Relaxed surfaces of Sr4Ni3O10 (P21/c)

Miller indices refer to the conventional cell with roughly a = 6.8 Å, b = 12.4 Å, c = 5.4 Å, beta = 112.3°. A slab's termination, or an adsorbate's site, needn't be the most stable one. Unless it was free, the lattice is the bulk crystal's, which may come from another functional.

A (010) slab (6 Ni, 20 O and 8 Sr atoms), relaxed in r2SCAN:
34
Lattice="5.3714 0 0 -2.5705 6.2659 0 0 0 27.1875" pbc="T T F"
O -1.65 4.637 7.705
Sr -0.058 0.448 8.655
O 2.534 0.374 8.689
Ni -0.202 4.674 8.691
O 0.021 2.911 8.765
Sr 2.683 2.983 9.287
O 1.329 4.982 9.924
O -1.133 4.97 10.189
Ni 2.713 0.007 10.505
O 3.958 1.311 10.845
O 1.526 1.331 11.089
Sr 0.138 3.289 11.881
Sr 2.853 5.826 12.226
O 2.808 3.396 12.272
O 0.251 5.856 12.349
Ni 2.84 1.574 12.389
O 4.48 1.557 13.306
O 1.795 1.557 13.881
Ni 0.154 1.574 14.798
O 2.936 5.856 14.839
O 0.122 3.396 14.915
Sr 0.168 5.826 14.961
Sr 2.824 3.289 15.306
O 4.211 1.331 16.098
O 1.273 1.311 16.343
Ni 0.027 0.007 16.682
O 1.553 4.97 16.999
O -1.357 4.982 17.264
Sr -0.002 2.983 17.9
O 2.707 2.911 18.422
O -0.151 0.374 18.499
Sr 2.628 0.448 18.532
Ni 2.484 4.674 18.496
O 1.036 4.637 19.482

A (010) slab with H added as an adsorbate (1 H, 6 Ni, 20 O and 8 Sr atoms, net moment 1 μB), relaxed in r2SCAN with the first 23 atoms held:
35
Lattice="5.3714 0 0 -2.5705 6.2659 0 0 0 27.1875" pbc="T T F"
O -1.65 4.637 6.455
Sr -0.058 0.448 7.405
O 2.534 0.374 7.439
Ni -0.202 4.674 7.441
O 0.021 2.911 7.515
Sr 2.683 2.983 8.037
O 1.329 4.982 8.674
O -1.133 4.97 8.939
Ni 2.713 0.007 9.255
O 3.958 1.311 9.595
O 1.526 1.331 9.839
Sr 0.138 3.289 10.631
O 2.808 3.396 11.022
Sr 2.853 5.826 10.976
Ni 2.84 1.574 11.139
O 0.251 5.856 11.099
O 4.48 1.557 12.056
O 1.795 1.557 12.631
Ni 0.154 1.574 13.548
O 2.936 5.856 13.589
O 0.122 3.396 13.665
Sr 0.168 5.826 13.711
Sr 2.824 3.289 14.056
O 4.224 1.345 14.867
O 1.293 1.302 15.093
Ni -2.561 6.262 15.441
O 1.463 5.034 15.726
O -1.4 4.939 16.034
Sr 0.06 3.004 16.567
Sr 2.692 0.495 17.176
O -0.095 0.376 17.268
O 2.824 2.898 17.315
Ni 2.618 4.685 17.31
O 1.056 4.654 18.402
H 1.258 4.222 19.235

A (010) slab (6 Ni, 20 O and 8 Sr atoms), relaxed in HSE06+D4 with the first 23 atoms held:
34
Lattice="5.3714 0 0 -2.5705 6.2659 0 0 0 27.1875" pbc="T T F"
O -1.65 4.637 6.455
Sr -0.058 0.448 7.405
O 2.534 0.374 7.439
Ni -0.202 4.674 7.441
O 0.021 2.911 7.515
Sr 2.683 2.983 8.037
O 1.329 4.982 8.674
O -1.133 4.97 8.939
Ni 2.713 0.007 9.255
O 3.958 1.311 9.595
O 1.526 1.331 9.839
Sr 0.138 3.289 10.631
O 2.808 3.396 11.022
Sr 2.853 5.826 10.976
Ni 2.84 1.574 11.139
O 0.251 5.856 11.099
O 4.48 1.557 12.056
O 1.795 1.557 12.631
Ni 0.154 1.574 13.548
O 2.936 5.856 13.589
O 0.122 3.396 13.665
Sr 0.168 5.826 13.711
Sr 2.824 3.289 14.056
O 4.212 1.329 14.817
O 1.248 1.317 15.069
Ni 0.024 0.017 15.411
O 1.562 4.985 15.724
O -1.361 5.018 15.995
Sr -0.006 3.01 16.596
O 2.688 2.948 17.116
O 5.208 0.386 17.209
Sr 2.624 0.477 17.243
Ni 2.47 4.695 17.21
O 1.024 4.655 18.172

A (010) slab with H added as an adsorbate (1 H, 6 Ni, 20 O and 8 Sr atoms, net moment 1 μB), relaxed in HSE06+D4 with the first 23 atoms held:
35
Lattice="5.3714 0 0 -2.5705 6.2659 0 0 0 27.1875" pbc="T T F"
O -1.65 4.637 6.455
Sr -0.058 0.448 7.405
O 2.534 0.374 7.439
Ni -0.202 4.674 7.441
O 0.021 2.911 7.515
Sr 2.683 2.983 8.037
O 1.329 4.982 8.674
O -1.133 4.97 8.939
Ni 2.713 0.007 9.255
O 3.958 1.311 9.595
O 1.526 1.331 9.839
Sr 0.138 3.289 10.631
O 2.808 3.396 11.022
Sr 2.853 5.826 10.976
Ni 2.84 1.574 11.139
O 0.251 5.856 11.099
O 4.48 1.557 12.056
O 1.795 1.557 12.631
Ni 0.154 1.574 13.548
O 2.936 5.856 13.589
O 0.122 3.396 13.665
Sr 0.168 5.826 13.711
Sr 2.824 3.289 14.056
O 4.225 1.344 14.836
O 1.267 1.308 15.07
Ni 5.369 0.002 15.419
O 1.46 5.055 15.698
O -1.418 4.963 16.017
Sr 0.047 3.024 16.516
Sr 2.69 0.526 17.128
O -0.114 0.384 17.228
O 2.827 2.919 17.272
Ni 2.602 4.696 17.275
O 1.045 4.657 18.353
H 1.237 4.238 19.191
